Relaxed structures: Fm-3m Ag(111) on R-3m RbDyO2(10-14)

11 cells of Ag(111) on 3 of RbDyO2(10-14), with [2-31] along [20-2-1]; the film is strained by +2.5% and −2.7% in the plane and +0.2% along its normal. The learned potential PET-MAD placed the film on the substrate, for up to three pairs of terminations. DFT then relaxed up to 6 Å on each side of the interface, with the rest of the substrate held and the rest of the film rigid, and the same atoms of each slab alone.

The strained slab of Fm-3m Ag(111) alone (Ag55), relaxed in r2SCAN+rVV10:
55
Lattice="0 7.6131 0 -10.3993 0 0 0 0 23.04" pbc="T T F"
Ag -4.013 0.057 6.809
Ag -1.177 0.749 6.811
Ag -8.741 1.441 6.811
Ag -5.904 2.133 6.81
Ag -3.068 2.825 6.81
Ag -0.232 3.518 6.811
Ag -7.795 4.21 6.811
Ag -4.959 4.901 6.811
Ag -2.122 5.593 6.811
Ag -9.685 6.286 6.811
Ag -6.849 6.978 6.811
Ag -9.954 0.32 9.176
Ag -7.118 1.012 9.175
Ag -4.282 1.705 9.174
Ag -1.446 2.397 9.176
Ag -9.009 3.089 9.176
Ag -6.173 3.781 9.175
Ag -3.337 4.473 9.175
Ag -0.5 5.165 9.176
Ag -8.064 5.856 9.175
Ag -5.228 6.55 9.175
Ag -2.392 7.242 9.175
Ag -5.492 0.589 11.521
Ag -2.656 1.281 11.521
Ag -10.219 1.973 11.521
Ag -7.383 2.665 11.521
Ag -4.547 3.358 11.521
Ag -1.711 4.05 11.521
Ag -9.274 4.742 11.521
Ag -6.438 5.434 11.521
Ag -3.602 6.126 11.521
Ag -0.765 6.818 11.521
Ag -8.329 7.51 11.521
Ag -3.869 0.164 13.865
Ag -1.033 0.856 13.865
Ag -8.596 1.548 13.865
Ag -5.76 2.24 13.865
Ag -2.924 2.933 13.865
Ag -0.088 3.625 13.865
Ag -7.651 4.317 13.865
Ag -4.814 5.009 13.865
Ag -1.978 5.701 13.865
Ag -9.541 6.393 13.865
Ag -6.705 7.085 13.865
Ag -9.815 0.429 16.23
Ag -6.979 1.121 16.23
Ag -4.142 1.813 16.23
Ag -1.306 2.505 16.23
Ag -8.869 3.197 16.23
Ag -6.033 3.889 16.23
Ag -3.197 4.582 16.23
Ag -0.361 5.274 16.23
Ag -7.924 5.966 16.23
Ag -5.088 6.658 16.23
Ag -2.252 7.35 16.23
